Relaxed structures: P63/mmc LiNbO2(0001) on R-3c AlF3(10-11)

6 cells of LiNbO2(0001) on 2 of AlF3(10-11), with [01-10] along [01-1-1]; the film is strained by +0.9% and −4.4% in the plane and +0.8% along its normal. The learned potential PET-MAD placed the film on the substrate, for up to three pairs of terminations. DFT then relaxed up to 6 Å on each side of the interface, with the rest of the substrate held and the rest of the film rigid, and the same atoms of each slab alone.

The strained slab of P63/mmc LiNbO2(0001) alone (24 Li, 24 Nb and 48 O atoms), relaxed in r2SCAN+rVV10:
96
Lattice="-2.3976 4.3842 0 -7.1927 -4.3842 0 0 0 33.6" pbc="T T F"
Li -6.378 -2.43 6.72
Li -3.98 -0.968 6.721
Li -1.582 0.493 6.72
O -7.154 -3.882 7.602
O -4.756 -2.421 7.602
O -2.358 -0.959 7.602
O -7.135 -1.026 7.675
O -4.737 0.435 7.675
O -2.339 1.897 7.675
Nb -7.932 0.456 8.944
Nb -5.534 1.917 8.944
Nb -3.137 3.379 8.944
Nb -7.941 -2.452 8.998
Nb -5.543 -0.991 8.998
Nb -3.145 0.47 8.998
O -7.137 -3.933 10.297
O -4.739 -2.471 10.297
O -7.151 -0.985 10.321
O -2.342 -1.01 10.297
O -4.753 0.476 10.321
O -2.356 1.938 10.321
Li -6.325 -2.464 11.589
Li -8.733 -0.989 11.584
Li -3.927 -1.005 11.589
Li -6.336 0.472 11.585
Li -1.529 0.457 11.589
Li -3.938 1.932 11.584
O -7.914 -2.459 12.854
O -5.517 -0.997 12.854
O -7.914 0.464 12.854
O -3.119 0.464 12.854
O -5.517 1.926 12.854
O -3.119 3.387 12.854
Nb -7.126 -3.921 14.191
Nb -4.729 -2.46 14.191
Nb -7.126 -0.999 14.191
Nb -2.331 -0.999 14.191
Nb -4.729 0.463 14.191
Nb -2.331 1.924 14.191
O -7.915 -2.46 15.527
O -5.518 -0.999 15.527
O -7.915 0.462 15.527
O -3.12 0.462 15.527
O -5.518 1.924 15.527
O -3.12 3.385 15.527
Li -6.325 -2.46 16.802
Li -8.722 -0.998 16.802
Li -3.927 -0.998 16.802
Li -6.325 0.463 16.802
Li -1.53 0.463 16.802
Li -3.927 1.925 16.802
O -7.132 -3.922 18.078
O -4.734 -2.461 18.078
O -7.132 -0.999 18.078
O -2.337 -0.999 18.078
O -4.734 0.462 18.078
O -2.337 1.923 18.078
Nb -7.92 -2.462 19.414
Nb -5.522 -1 19.414
Nb -7.92 0.461 19.414
Nb -3.124 0.461 19.414
Nb -5.522 1.923 19.414
Nb -3.124 3.384 19.414
O -7.132 -3.922 20.749
O -4.734 -2.46 20.749
O -7.132 -0.999 20.749
O -2.337 -0.999 20.749
O -4.734 0.463 20.749
O -2.337 1.924 20.749
Li -6.31 -2.466 22.027
Li -8.718 -0.992 22.022
Li -3.912 -1.005 22.027
Li -6.32 0.469 22.022
Li -1.515 0.457 22.027
Li -3.923 1.931 22.022
O -7.899 -2.47 23.264
O -5.501 -1.009 23.264
O -7.915 0.48 23.298
O -3.104 0.453 23.264
O -5.518 1.942 23.298
O -3.12 3.403 23.298
Nb -7.113 -1.006 24.588
Nb -4.715 0.455 24.588
Nb -2.318 1.917 24.588
Nb -7.124 -3.91 24.651
Nb -4.727 -2.449 24.651
Nb -2.329 -0.987 24.651
O -7.914 -2.439 25.913
O -5.517 -0.977 25.913
O -3.119 0.484 25.913
O -7.901 0.436 25.985
O -5.503 1.897 25.985
O -3.106 3.359 25.985
Li -8.664 -1.037 26.832
Li -6.267 0.425 26.832
Li -3.869 1.886 26.832
